Relaxed structures from a DFT study of the ligand transfer O* + PCl3 → O-PCl2* + Cl*, which hands Cl to a top Si atom (originally bonded to 4 O) on amorphous SiO2 with 1.4 free OH per nm²

They can include metastable forms and reference structures, such as a clean host or a free molecule. Learned potentials proposed many of the starting structures, and made any amorphous part.

A slab (Cl3H8O58PSi29), relaxed in r2SCAN+rVV10 with the first 34 atoms held:
99
Lattice="12.0481 0 0 -0.1842 12.0409 0 0 0 27.5" pbc="T T F"
H 6.495 8.504 6
H 1.397 2.37 6.221
H 5.891 4.253 6.189
H 11.44 11.547 6.235
O 0.269 11.591 6.618
O 0.771 2.226 6.933
O 8.161 3.645 7.092
H 10.633 4.226 7.212
Si 6.606 3.958 7.436
Si 6.571 8.685 7.449
Si 0.771 0.764 7.654
O 7.192 10.182 7.743
H 2.94 4.14 7.884
Si 9.444 3.98 8.027
O 5.941 2.668 8.148
O 7.549 7.546 8.092
O 5.076 8.57 8.086
O 2.237 0.405 8.21
O 6.488 5.182 8.481
O 9.145 0.083 8.704
O 11.695 0.874 8.784
O 9.067 5.368 8.81
O 3.884 10.753 8.875
O 9.703 2.679 8.951
Si 7.654 6.183 8.968
Si 7.948 10.878 9
Si 3.326 0.06 9.347
Si 10.2 1.178 9.301
Si 4.285 9.267 9.312
O 8.806 9.659 9.647
O 2.968 8.441 9.835
O 6.863 11.426 10.101
O 5.329 9.28 10.562
O 2.308 11.819 10.685
Si 2.991 4.292 9.359
O 3.075 5.884 9.529
Si 5.347 2.497 9.633
O 4.484 1.14 9.65
O 4.351 3.696 10.01
O 1.758 3.64 10.208
O 6.623 2.597 10.619
O 7.388 6.405 10.551
Si 2.865 7.042 10.608
O 10.44 1.064 10.872
O 1.41 6.802 11.286
Si 9.123 9.519 11.266
O 9.176 3.223 11.581
O 4.099 7.122 11.669
O 10.557 10.14 11.667
Si 7.071 11.61 11.687
Si 7.729 2.513 11.768
Si 1.376 3.316 11.764
O 9.018 7.991 11.781
O 8.107 0.93 11.942
Si 10.471 2.274 11.941
O 11.818 3.144 11.863
Si 7.737 7.011 12.01
Si 5.049 8.423 11.957
O 7.98 10.341 12.082
Si 2.026 0.29 12.16
O 2.107 1.929 12.219
O 6.458 7.881 12.524
O 0.307 11.91 12.478
O 5.785 11.882 12.643
O 1.783 4.624 12.679
Si 1.204 6.16 12.766
O 4.301 9.38 13.013
Si 11.331 10.746 12.966
O 8.066 5.901 13.142
O 7.144 3.026 13.156
O 2.816 11.632 13.255
O 10.273 1.561 13.357
O 11.738 6.104 13.354
O 0.225 9.547 13.523
O 1.932 7.291 13.709
Si 3.597 10.431 14.025
O 10.196 11.27 14.052
Si 9.306 0.496 14.195
Si 6.246 0.057 14.279
Si 1.189 8.586 14.405
O 7.67 11.675 14.356
Si 7.475 2.665 14.707
Si 8.244 5.687 14.76
O 6.214 1.574 14.939
Si 11.39 6.364 14.943
O 2.457 9.555 14.867
O 4.838 11.157 14.871
O 8.763 1.762 15.148
O 9.794 6.127 15.102
Cl 1.205 2.174 15.316
O 7.798 4.176 15.263
O 0.067 7.807 15.361
H 7.309 7.591 15.476
O 7.24 6.642 15.594
O 0.04 5.237 15.891
H 0.839 5.489 16.358
P 11.588 2.483 16.497
Cl 11.132 0.494 16.941
Cl 0.446 3.011 18.272

A slab (Cl3H8O58PSi29), relaxed in r2SCAN+rVV10 with the first 34 atoms held:
99
Lattice="12.0481 0 0 -0.1842 12.0409 0 0 0 27.5" pbc="T T F"
H 6.495 8.504 6
H 1.397 2.37 6.221
H 5.891 4.253 6.189
H 11.44 11.547 6.235
O 0.269 11.591 6.618
O 0.771 2.226 6.933
O 8.161 3.645 7.092
H 10.633 4.226 7.212
Si 6.606 3.958 7.436
Si 6.571 8.685 7.449
Si 0.771 0.764 7.654
O 7.192 10.182 7.743
H 2.94 4.14 7.884
Si 9.444 3.98 8.027
O 5.941 2.668 8.148
O 7.549 7.546 8.092
O 5.076 8.57 8.086
O 2.237 0.405 8.21
O 6.488 5.182 8.481
O 9.145 0.083 8.704
O 11.695 0.874 8.784
O 9.067 5.368 8.81
O 3.884 10.753 8.875
O 9.703 2.679 8.951
Si 7.654 6.183 8.968
Si 7.948 10.878 9
Si 3.326 0.06 9.347
Si 10.2 1.178 9.301
Si 4.285 9.267 9.312
O 8.806 9.659 9.647
O 2.968 8.441 9.835
O 6.863 11.426 10.101
O 5.329 9.28 10.562
O 2.308 11.819 10.685
Si 2.975 4.295 9.356
O 3.073 5.887 9.522
Si 5.34 2.507 9.634
O 4.486 1.141 9.653
O 4.33 3.695 10.005
O 1.742 3.647 10.211
O 6.591 2.656 10.646
O 7.395 6.405 10.553
Si 2.867 7.041 10.606
O 10.465 1.076 10.869
O 1.414 6.795 11.28
Si 9.117 9.53 11.275
O 9.174 3.248 11.54
O 4.102 7.124 11.667
O 10.538 10.165 11.713
Si 7.074 11.626 11.68
O 8.11 0.945 11.849
Si 7.735 2.524 11.755
Si 1.371 3.324 11.77
O 9.018 8 11.785
Si 10.455 2.294 11.923
O 11.813 3.15 11.896
Si 7.744 7.01 12.013
Si 5.054 8.422 11.957
O 7.967 10.347 12.086
Si 2.033 0.296 12.162
O 2.1 1.936 12.232
O 6.461 7.875 12.526
O 0.314 11.923 12.496
O 5.799 11.921 12.648
O 1.781 4.627 12.688
Si 1.208 6.169 12.767
O 4.319 9.39 13.014
Si 11.344 10.76 12.999
O 8.079 5.901 13.146
O 7.223 2.979 13.192
O 10.195 1.585 13.331
O 11.737 6.121 13.337
O 2.828 11.639 13.256
O 0.238 9.561 13.546
O 1.941 7.308 13.693
Si 3.611 10.437 14.026
O 10.256 11.316 14.126
Si 9.337 0.51 14.239
Si 6.264 0.08 14.282
O 7.698 11.711 14.329
Si 1.2 8.583 14.419
Si 7.538 2.653 14.752
Si 8.269 5.691 14.765
Si 11.419 6.356 14.941
O 2.473 9.561 14.87
O 4.857 11.173 14.867
O 6.262 1.578 14.986
O 9.812 6.14 15.109
O 8.824 1.747 15.25
O 7.858 4.17 15.28
O 0.073 7.802 15.36
H 7.271 7.572 15.453
O 7.246 6.625 15.598
H -0.014 4.345 15.734
Cl 0.229 1.945 15.886
O 0.164 5.282 15.857
Cl 10.243 11.955 17.448
P 10.99 1.897 17.522
Cl 0.304 1.835 19.049

A slab (Cl3H8O58PSi29), relaxed in r2SCAN+rVV10 with the first 34 atoms held:
99
Lattice="12.0481 0 0 -0.1842 12.0409 0 0 0 27.5" pbc="T T F"
H 6.495 8.504 6
H 1.397 2.37 6.221
H 5.891 4.253 6.189
H 11.44 11.547 6.235
O 0.269 11.591 6.618
O 0.771 2.226 6.933
O 8.161 3.645 7.092
H 10.633 4.226 7.212
Si 6.606 3.958 7.436
Si 6.571 8.685 7.449
Si 0.771 0.764 7.654
O 7.192 10.182 7.743
H 2.94 4.14 7.884
Si 9.444 3.98 8.027
O 5.941 2.668 8.148
O 7.549 7.546 8.092
O 5.076 8.57 8.086
O 2.237 0.405 8.21
O 6.488 5.182 8.481
O 9.145 0.083 8.704
O 11.695 0.874 8.784
O 9.067 5.368 8.81
O 3.884 10.753 8.875
O 9.703 2.679 8.951
Si 7.654 6.183 8.968
Si 7.948 10.878 9
Si 3.326 0.06 9.347
Si 10.2 1.178 9.301
Si 4.285 9.267 9.312
O 8.806 9.659 9.647
O 2.968 8.441 9.835
O 6.863 11.426 10.101
O 5.329 9.28 10.562
O 2.308 11.819 10.685
Si 2.98 4.294 9.355
O 3.065 5.886 9.524
Si 5.341 2.505 9.634
O 4.482 1.143 9.651
O 4.337 3.699 10.005
O 1.748 3.64 10.207
O 6.594 2.639 10.643
O 7.396 6.4 10.555
Si 2.864 7.042 10.605
O 10.463 1.079 10.87
O 1.405 6.807 11.278
Si 9.11 9.522 11.276
O 9.167 3.247 11.539
O 4.095 7.122 11.668
O 10.529 10.159 11.717
Si 7.07 11.621 11.682
Si 7.734 2.517 11.757
Si 1.369 3.323 11.764
O 9.014 7.993 11.788
O 8.115 0.937 11.864
Si 10.456 2.303 11.921
O 11.81 3.165 11.871
Si 7.738 7.005 12.019
Si 5.051 8.419 11.955
O 7.957 10.337 12.084
Si 2.029 0.294 12.161
O 2.09 1.933 12.23
O 6.455 7.872 12.52
O 0.315 11.906 12.491
O 5.788 11.92 12.639
O 1.784 4.63 12.677
Si 1.203 6.167 12.757
O 4.308 9.386 13.008
Si 11.331 10.76 13
O 7.209 2.974 13.187
O 8.062 5.895 13.156
O 10.212 1.605 13.336
O 11.738 6.113 13.343
O 2.821 11.637 13.257
O 0.208 9.55 13.564
O 1.934 7.298 13.699
Si 3.609 10.435 14.02
O 10.249 11.336 14.119
Si 9.325 0.53 14.219
Si 6.256 0.079 14.273
O 7.689 11.713 14.309
Si 1.195 8.583 14.416
Si 7.523 2.648 14.749
Si 8.255 5.687 14.776
Si 11.402 6.329 14.94
O 2.467 9.557 14.865
O 4.853 11.167 14.862
O 6.243 1.575 14.979
O 9.801 6.144 15.109
O 8.805 1.744 15.237
O 7.822 4.169 15.274
O 0.089 7.772 15.372
O 7.261 6.638 15.622
H 7.546 7.541 15.787
O 0.009 5.166 15.861
H 0.883 5.316 16.223
Cl 8.879 9.526 16.429
Cl 11.783 10.486 17.222
P 10.441 8.997 17.689
Cl 9.715 9.71 19.471

A slab (Cl3H8O58PSi29), relaxed in r2SCAN+rVV10 with the first 34 atoms held:
99
Lattice="12.0481 0 0 -0.1842 12.0409 0 0 0 27.5" pbc="T T F"
H 6.495 8.504 6
H 1.397 2.37 6.221
H 5.891 4.253 6.189
H 11.44 11.547 6.235
O 0.269 11.591 6.618
O 0.771 2.226 6.933
O 8.161 3.645 7.092
H 10.633 4.226 7.212
Si 6.606 3.958 7.436
Si 6.571 8.685 7.449
Si 0.771 0.764 7.654
O 7.192 10.182 7.743
H 2.94 4.14 7.884
Si 9.444 3.98 8.027
O 5.941 2.668 8.148
O 7.549 7.546 8.092
O 5.076 8.57 8.086
O 2.237 0.405 8.21
O 6.488 5.182 8.481
O 9.145 0.083 8.704
O 11.695 0.874 8.784
O 9.067 5.368 8.81
O 3.884 10.753 8.875
O 9.703 2.679 8.951
Si 7.654 6.183 8.968
Si 7.948 10.878 9
Si 3.326 0.06 9.347
Si 10.2 1.178 9.301
Si 4.285 9.267 9.312
O 8.806 9.659 9.647
O 2.968 8.441 9.835
O 6.863 11.426 10.101
O 5.329 9.28 10.562
O 2.308 11.819 10.685
Si 3.032 4.293 9.379
O 4.461 1.15 9.64
Si 5.364 2.469 9.625
O 2.995 5.879 9.627
O 4.426 3.719 10.015
O 1.825 3.588 10.208
O 6.702 2.344 10.531
O 7.335 6.412 10.537
Si 2.816 7.073 10.677
O 10.401 1.078 10.879
Si 9.129 9.453 11.26
O 1.39 6.926 11.452
O 9.111 3.21 11.595
O 11.781 3.252 11.697
O 4.072 7.136 11.71
O 10.583 10.03 11.653
Si 7.072 11.545 11.699
Si 7.697 2.461 11.768
Si 1.357 3.363 11.757
O 8.979 7.928 11.78
Si 10.481 2.339 11.898
Si 5.026 8.439 11.949
Si 7.657 6.996 12.014
O 7.996 10.297 12.073
Si 2.007 0.307 12.152
O 8.173 0.865 12.166
O 1.983 1.941 12.246
O 6.43 7.928 12.524
O 0.331 11.8 12.475
O 5.769 11.839 12.6
O 1.792 4.679 12.652
Si 1.122 6.182 12.889
O 4.249 9.44 12.919
O 6.874 3.012 12.997
Si 11.269 10.721 12.968
O 7.824 5.838 13.117
O 2.881 11.757 13.224
O 10.377 1.666 13.342
O 11.669 5.855 13.419
O 0.051 9.532 13.726
O 10.048 11.371 13.847
Si 9.136 0.593 13.905
Si 3.625 10.511 13.944
O 1.644 7.317 13.962
Si 6.024 12.032 14.259
H 11.317 2.707 14.38
O 7.608 11.662 14.385
Si 7.135 2.649 14.572
O 11.88 3.465 14.627
Si 1.209 8.771 14.567
O 9.593 4.828 14.655
Si 11.188 4.914 14.679
Si 8.076 5.379 14.671
O 5.99 1.508 14.846
O 8.554 1.898 14.797
O 2.514 9.696 14.787
O 4.851 11.088 14.861
O 7.137 4.134 15.204
O 7.795 6.573 15.704
H 8.474 7.229 15.899
O 0.617 8.547 16.084
Cl 9.825 9.097 16.149
Cl 11.762 5.723 16.453
Cl 0.001 11.25 16.786
P 11.69 9.225 17.132

A slab (Cl3H8O58PSi29), relaxed in r2SCAN+rVV10 with the first 34 atoms held:
99
Lattice="12.0481 0 0 -0.1842 12.0409 0 0 0 27.5" pbc="T T F"
H 6.495 8.504 6
H 1.397 2.37 6.221
H 5.891 4.253 6.189
H 11.44 11.547 6.235
O 0.269 11.591 6.618
O 0.771 2.226 6.933
O 8.161 3.645 7.092
H 10.633 4.226 7.212
Si 6.606 3.958 7.436
Si 6.571 8.685 7.449
Si 0.771 0.764 7.654
O 7.192 10.182 7.743
H 2.94 4.14 7.884
Si 9.444 3.98 8.027
O 5.941 2.668 8.148
O 7.549 7.546 8.092
O 5.076 8.57 8.086
O 2.237 0.405 8.21
O 6.488 5.182 8.481
O 9.145 0.083 8.704
O 11.695 0.874 8.784
O 9.067 5.368 8.81
O 3.884 10.753 8.875
O 9.703 2.679 8.951
Si 7.654 6.183 8.968
Si 7.948 10.878 9
Si 3.326 0.06 9.347
Si 10.2 1.178 9.301
Si 4.285 9.267 9.312
O 8.806 9.659 9.647
O 2.968 8.441 9.835
O 6.863 11.426 10.101
O 5.329 9.28 10.562
O 2.308 11.819 10.685
Si 2.968 4.312 9.374
Si 5.333 2.518 9.63
O 2.961 5.898 9.624
O 4.468 1.16 9.654
O 4.351 3.736 9.989
O 1.768 3.629 10.237
O 7.339 6.418 10.532
O 6.594 2.635 10.631
Si 2.819 7.082 10.687
O 10.451 1.066 10.862
Si 9.136 9.497 11.284
O 1.407 6.928 11.481
O 9.156 3.225 11.582
O 4.081 7.156 11.718
Si 7.092 11.608 11.678
Si 7.718 2.502 11.756
O 11.786 3.156 11.783
Si 1.337 3.34 11.785
O 8.993 7.956 11.772
O 10.564 10.07 11.801
O 8.115 0.93 11.865
Si 10.454 2.282 11.931
Si 7.7 6.991 11.992
Si 5.063 8.439 11.95
O 7.992 10.335 12.083
Si 2.048 0.295 12.173
O 2.025 1.933 12.257
O 6.458 7.893 12.541
O 0.396 11.76 12.574
O 1.693 4.657 12.727
O 5.834 11.893 12.665
Si 1.112 6.199 12.916
O 4.378 9.457 12.97
O 7.901 5.81 13.078
Si 11.359 10.667 13.106
O 7.147 2.942 13.173
O 2.961 11.756 13.221
O 10.284 1.437 13.278
O 11.604 6.057 13.383
O 0.164 9.447 13.776
O 1.75 7.265 13.995
Si 3.727 10.538 13.967
Si 9.369 0.472 14.22
O 10.675 3.791 14.227
O 10.266 11.26 14.201
Si 6.321 0.046 14.293
O 7.741 11.687 14.355
Si 1.343 8.72 14.619
Si 7.459 2.616 14.731
Si 10.903 5.325 14.661
Si 7.947 5.619 14.712
H 10.253 3.16 14.827
O 2.63 9.685 14.801
O 4.943 11.152 14.894
O 6.254 1.521 15.011
H 6.678 7.429 14.975
O 8.841 1.8 15.14
O 9.49 5.977 15.089
O 7.577 4.125 15.309
O 6.911 6.618 15.434
O 0.807 8.444 16.143
Cl 0.09 5.384 16.277
Cl 10.084 8.924 16.622
Cl 0.291 11.163 16.908
P -0.02 9.13 17.318

A slab (Cl3H8O58PSi29), relaxed in r2SCAN+rVV10 with the first 34 atoms held:
99
Lattice="12.0481 0 0 -0.1842 12.0409 0 0 0 27.5" pbc="T T F"
H 6.495 8.504 6
H 1.397 2.37 6.221
H 5.891 4.253 6.189
H 11.44 11.547 6.235
O 0.269 11.591 6.618
O 0.771 2.226 6.933
O 8.161 3.645 7.092
H 10.633 4.226 7.212
Si 6.606 3.958 7.436
Si 6.571 8.685 7.449
Si 0.771 0.764 7.654
O 7.192 10.182 7.743
H 2.94 4.14 7.884
Si 9.444 3.98 8.027
O 5.941 2.668 8.148
O 7.549 7.546 8.092
O 5.076 8.57 8.086
O 2.237 0.405 8.21
O 6.488 5.182 8.481
O 9.145 0.083 8.704
O 11.695 0.874 8.784
O 9.067 5.368 8.81
O 3.884 10.753 8.875
O 9.703 2.679 8.951
Si 7.654 6.183 8.968
Si 7.948 10.878 9
Si 3.326 0.06 9.347
Si 10.2 1.178 9.301
Si 4.285 9.267 9.312
O 8.806 9.659 9.647
O 2.968 8.441 9.835
O 6.863 11.426 10.101
O 5.329 9.28 10.562
O 2.308 11.819 10.685
Si 2.969 4.312 9.373
Si 5.334 2.517 9.63
O 2.965 5.897 9.621
O 4.469 1.159 9.654
O 4.352 3.735 9.99
O 1.769 3.629 10.237
O 7.343 6.416 10.533
O 6.597 2.632 10.63
Si 2.821 7.081 10.686
O 10.45 1.063 10.862
Si 9.135 9.498 11.283
O 1.408 6.923 11.476
O 9.159 3.22 11.587
O 4.083 7.155 11.717
Si 7.091 11.607 11.678
Si 7.72 2.5 11.757
O 11.791 3.146 11.788
Si 1.341 3.338 11.785
O 8.996 7.958 11.773
O 10.562 10.078 11.794
O 8.114 0.928 11.871
Si 10.457 2.276 11.935
Si 7.702 6.993 11.993
Si 5.063 8.438 11.951
O 7.991 10.335 12.083
Si 2.05 0.295 12.174
O 2.034 1.933 12.256
O 6.461 7.895 12.537
O 0.394 11.768 12.572
O 1.695 4.654 12.727
O 5.833 11.89 12.667
Si 1.115 6.196 12.912
O 4.376 9.453 12.972
O 7.908 5.816 13.084
Si 11.361 10.67 13.097
O 7.145 2.944 13.173
O 2.958 11.75 13.222
O 10.293 1.42 13.278
O 11.605 6.057 13.374
O 0.168 9.447 13.756
O 1.755 7.262 13.988
Si 3.723 10.532 13.971
Si 9.37 0.463 14.221
O 10.636 3.8 14.207
O 10.267 11.244 14.208
Si 6.321 0.043 14.295
O 7.741 11.68 14.358
Si 1.339 8.714 14.614
Si 7.464 2.615 14.729
Si 10.9 5.326 14.651
Si 7.956 5.623 14.718
H 10.238 3.163 14.818
O 2.624 9.681 14.805
O 4.941 11.151 14.895
O 6.259 1.52 15.01
O 8.845 1.795 15.135
O 9.499 6.003 15.091
H 6.733 7.458 15.063
O 7.596 4.124 15.307
O 6.907 6.598 15.451
O 0.747 8.449 16.113
Cl 0.095 5.359 16.259
P 11.614 9.106 16.979
Cl 0.201 11.103 17.038
Cl 0.166 8.481 18.843

A slab (Cl3H8O58PSi29), relaxed in r2SCAN+rVV10 with the first 34 atoms held:
99
Lattice="12.0481 0 0 -0.1842 12.0409 0 0 0 27.5" pbc="T T F"
H 6.495 8.504 6
H 1.397 2.37 6.221
H 5.891 4.253 6.189
H 11.44 11.547 6.235
O 0.269 11.591 6.618
O 0.771 2.226 6.933
O 8.161 3.645 7.092
H 10.633 4.226 7.212
Si 6.606 3.958 7.436
Si 6.571 8.685 7.449
Si 0.771 0.764 7.654
O 7.192 10.182 7.743
H 2.94 4.14 7.884
Si 9.444 3.98 8.027
O 5.941 2.668 8.148
O 7.549 7.546 8.092
O 5.076 8.57 8.086
O 2.237 0.405 8.21
O 6.488 5.182 8.481
O 9.145 0.083 8.704
O 11.695 0.874 8.784
O 9.067 5.368 8.81
O 3.884 10.753 8.875
O 9.703 2.679 8.951
Si 7.654 6.183 8.968
Si 7.948 10.878 9
Si 3.326 0.06 9.347
Si 10.2 1.178 9.301
Si 4.285 9.267 9.312
O 8.806 9.659 9.647
O 2.968 8.441 9.835
O 6.863 11.426 10.101
O 5.329 9.28 10.562
O 2.308 11.819 10.685
Si 2.948 4.309 9.37
O 4.469 1.154 9.648
Si 5.323 2.518 9.627
O 2.965 5.896 9.595
O 4.322 3.719 9.992
O 1.726 3.657 10.236
O 7.324 6.415 10.533
O 6.573 2.632 10.639
Si 2.824 7.073 10.665
O 10.477 1.1 10.874
Si 9.127 9.478 11.29
O 1.402 6.933 11.433
O 9.13 3.252 11.537
Si 7.714 2.49 11.744
O 4.083 7.131 11.699
Si 7.101 11.6 11.672
O 8.135 0.921 11.832
Si 1.32 3.374 11.794
O 8.968 7.936 11.773
O 10.554 10.055 11.826
Si 10.431 2.327 11.924
O 11.762 3.219 11.878
Si 5.037 8.436 11.94
Si 7.652 6.991 12.005
O 7.988 10.323 12.081
Si 2.035 0.321 12.16
O 2.02 1.962 12.237
O 6.435 7.927 12.536
O 0.357 11.832 12.522
O 5.821 11.878 12.629
O 1.696 4.692 12.722
Si 1.088 6.225 12.869
O 4.275 9.449 12.909
O 7.782 5.81 13.101
Si 11.35 10.73 13.092
O 7.169 2.886 13.179
O 11.558 6.076 13.247
O 2.918 11.764 13.235
O 10.21 1.634 13.347
O 0.226 9.581 13.794
O 1.694 7.312 13.947
Si 3.707 10.534 13.944
Si 9.336 0.567 14.237
O 10.268 11.379 14.166
Si 6.305 0.007 14.256
O 7.735 11.704 14.304
Si 1.356 8.762 14.611
Si 7.942 5.406 14.691
Si 10.814 6.107 14.695
Si 7.356 2.555 14.758
O 9.548 5.125 14.791
O 2.651 9.7 14.847
O 4.953 11.087 14.856
O 6.149 1.462 14.979
Cl 10.022 7.991 15.004
O 8.731 1.782 15.222
O 7.255 4.059 15.326
H 7.592 7.455 15.492
O 7.317 6.549 15.641
O 11.927 5.724 15.791
O 0.839 8.432 16.132
H 11.868 6.097 16.677
Cl 11.528 10.65 17.308
P 0.829 9.094 17.58
Cl 11.629 7.688 18.509

A slab (Cl3H8O58PSi29), relaxed in r2SCAN+rVV10 with the first 34 atoms held:
99
Lattice="12.0481 0 0 -0.1842 12.0409 0 0 0 27.5" pbc="T T F"
H 6.495 8.504 6
H 1.397 2.37 6.221
H 5.891 4.253 6.189
H 11.44 11.547 6.235
O 0.269 11.591 6.618
O 0.771 2.226 6.933
O 8.161 3.645 7.092
H 10.633 4.226 7.212
Si 6.606 3.958 7.436
Si 6.571 8.685 7.449
Si 0.771 0.764 7.654
O 7.192 10.182 7.743
H 2.94 4.14 7.884
Si 9.444 3.98 8.027
O 5.941 2.668 8.148
O 7.549 7.546 8.092
O 5.076 8.57 8.086
O 2.237 0.405 8.21
O 6.488 5.182 8.481
O 9.145 0.083 8.704
O 11.695 0.874 8.784
O 9.067 5.368 8.81
O 3.884 10.753 8.875
O 9.703 2.679 8.951
Si 7.654 6.183 8.968
Si 7.948 10.878 9
Si 3.326 0.06 9.347
Si 10.2 1.178 9.301
Si 4.285 9.267 9.312
O 8.806 9.659 9.647
O 2.968 8.441 9.835
O 6.863 11.426 10.101
O 5.329 9.28 10.562
O 2.308 11.819 10.685
Si 2.946 4.308 9.371
O 4.468 1.156 9.648
Si 5.322 2.518 9.627
O 2.955 5.895 9.603
O 4.322 3.721 9.991
O 1.725 3.653 10.237
O 7.323 6.411 10.534
O 6.572 2.63 10.639
Si 2.824 7.076 10.67
O 10.474 1.096 10.873
Si 9.128 9.475 11.288
O 1.404 6.949 11.446
O 9.127 3.248 11.54
Si 7.711 2.487 11.746
O 4.085 7.131 11.7
Si 7.102 11.597 11.673
O 8.133 0.919 11.836
Si 1.315 3.372 11.793
O 8.969 7.932 11.766
O 10.557 10.05 11.821
Si 10.428 2.323 11.924
O 11.757 3.217 11.872
Si 5.041 8.435 11.94
Si 7.655 6.987 12.005
O 7.99 10.32 12.08
Si 2.035 0.321 12.16
O 2.018 1.962 12.239
O 6.438 7.925 12.535
O 0.358 11.83 12.521
O 5.822 11.873 12.631
O 1.679 4.694 12.721
Si 1.074 6.227 12.869
O 4.277 9.448 12.908
O 7.788 5.808 13.103
Si 11.352 10.725 13.087
O 7.164 2.885 13.18
O 11.543 6.103 13.245
O 2.918 11.762 13.235
O 10.215 1.627 13.346
O 0.235 9.572 13.779
Si 3.711 10.535 13.943
O 1.681 7.292 13.975
Si 9.338 0.561 14.236
O 10.268 11.371 14.161
Si 6.308 0.004 14.259
O 7.737 11.698 14.306
Si 1.359 8.762 14.608
Si 7.952 5.405 14.694
Si 10.798 6.147 14.699
Si 7.359 2.553 14.758
O 9.56 5.133 14.792
O 2.658 9.693 14.844
Cl 9.988 8.035 14.945
O 4.954 11.087 14.858
O 6.153 1.459 14.981
O 8.734 1.778 15.218
O 7.266 4.057 15.327
H 7.616 7.451 15.509
O 7.322 6.547 15.642
O 11.822 5.792 15.886
O 0.849 8.431 16.144
H 0.284 6.515 16.266
Cl 0.055 11.055 16.985
P 0.988 9.277 17.522
Cl 11.52 8.346 18.562
